Relaxed structures: Fm-3m La(100) on Fm-3m ScS(100)

1 cell of La(100) on 1 of ScS(100), with [01-1] along [011]; the film is strained by −0.9% and −0.9% in the plane and +2.4% along its normal. The learned potential PET-MAD placed the film on the substrate, for up to three pairs of terminations. DFT then relaxed up to 6 Å on each side of the interface, with the rest of the substrate held and the rest of the film rigid, and the same atoms of each slab alone.

The interface (La5S5Sc5), relaxed in r2SCAN+rVV10:
15
Lattice="3.6805 0 0 0 3.6805 0 0 0 38.4" pbc="T T F"
S 1.84 1.835 7.291
Sc 0 3.675 7.596
Sc 1.841 1.836 9.976
S 3.679 3.676 10.058
Sc 0 0 12.602
S 1.84 1.84 12.602
Sc 1.843 1.838 15.219
S 0.003 3.679 15.179
Sc 0.005 3.677 17.689
S 1.846 1.837 17.803
La 1.851 1.833 20.69
La 0.012 3.675 23.289
La 1.851 1.833 25.728
La 0.022 3.663 28.545
La 1.858 1.812 30.923

The strained slab of Fm-3m La(100) alone (La5), relaxed in r2SCAN+rVV10:
5
Lattice="3.6805 0 0 0 3.6805 0 0 0 24" pbc="T T F"
La 1.836 1.836 7.119
La 3.68 0.001 9.569
La 1.838 1.836 11.984
La 0.009 3.666 14.802
La 1.846 1.815 17.179
